Relaxed surfaces of YbMg2Bi2 (P-3m1)

Miller indices refer to the conventional cell with roughly a = 4.7 Å, c = 7.6 Å. A slab's termination, or an adsorbate's site, needn't be the most stable one. Unless it was free, the lattice is the bulk crystal's, which may come from another functional.

A (10-11) slab (4 Bi, 4 Mg and 2 Yb atoms), relaxed in RPBE with the first 4 atoms held:
10
Lattice="4.8479 0 0 2.424 8.8356 0 0 0 21.1222" pbc="T T F"
Bi 2.424 4.536 9.06
Mg 4.848 2.976 9.808
Mg 2.424 8.71 11.314
Bi 4.848 7.15 12.062
Mg 2.424 1.805 8.033
Bi 4.848 0.233 8.225
Yb 4.848 6.836 8.896
Yb 2.424 4.85 12.227
Bi 4.848 2.617 12.898
Mg 2.424 1.046 13.089

A (10-11) slab (4 Bi, 4 Mg and 2 Yb atoms), relaxed in RPBE with the first 5 atoms held:
10
Lattice="4.8479 0 0 2.424 8.8356 0 0 0 21.1222" pbc="T T F"
Mg 2.424 1.805 6.783
Bi 4.848 0.233 6.975
Yb 4.848 6.836 7.646
Bi 2.424 4.536 7.81
Mg 4.848 2.976 8.558
Mg 2.424 8.661 9.982
Yb 2.424 4.847 10.984
Bi 4.848 7.148 10.983
Bi 4.848 2.612 11.616
Mg 2.424 1.063 11.838

A (10-11) slab with H added as an adsorbate (8 Bi, 1 H, 8 Mg and 4 Yb atoms), relaxed in RPBE with the first 10 atoms held:
21
Lattice="2.424 8.8356 0 -9.6958 0 0 0 0 21.1222" pbc="T T F"
Mg -7.272 1.805 6.783
Mg -2.424 1.805 6.783
Bi -4.848 0.233 6.975
Bi 0 0.233 6.975
Yb -4.848 6.836 7.646
Yb 0 6.836 7.646
Bi -7.272 4.536 7.81
Bi -2.424 4.536 7.81
Mg -4.848 2.976 8.558
Mg 0 2.976 8.558
Mg -7.19 8.713 10.021
Mg -2.505 8.707 10.02
Bi -4.846 7.103 10.914
Bi -0.004 7.154 10.923
Yb -7.261 4.826 10.989
Yb -2.44 4.78 11.008
Bi -4.919 2.553 11.549
Bi 0.064 2.572 11.55
Mg -2.423 1.116 11.767
Mg -7.281 0.812 12.65
H -7.279 0.634 14.373

A (10-11) slab (8 Bi, 8 Mg and 4 Yb atoms), relaxed in RPBE with the first 10 atoms held:
20
Lattice="2.424 8.8356 0 -9.6958 0 0 0 0 21.1222" pbc="T T F"
Mg -7.272 1.805 6.783
Mg -2.424 1.805 6.783
Bi -4.848 0.233 6.975
Bi 0 0.233 6.975
Yb -4.848 6.836 7.646
Yb 0 6.836 7.646
Bi -7.272 4.536 7.81
Bi -2.424 4.536 7.81
Mg -4.848 2.976 8.558
Mg 0 2.976 8.558
Mg -7.269 8.681 9.983
Mg -2.434 8.681 9.982
Yb -7.282 4.868 10.972
Yb -2.422 4.866 10.981
Bi -4.851 7.16 10.987
Bi -0.005 7.174 10.973
Bi -4.858 2.633 11.62
Bi 0.002 2.628 11.622
Mg -2.429 1.087 11.841
Mg -7.274 1.073 11.858
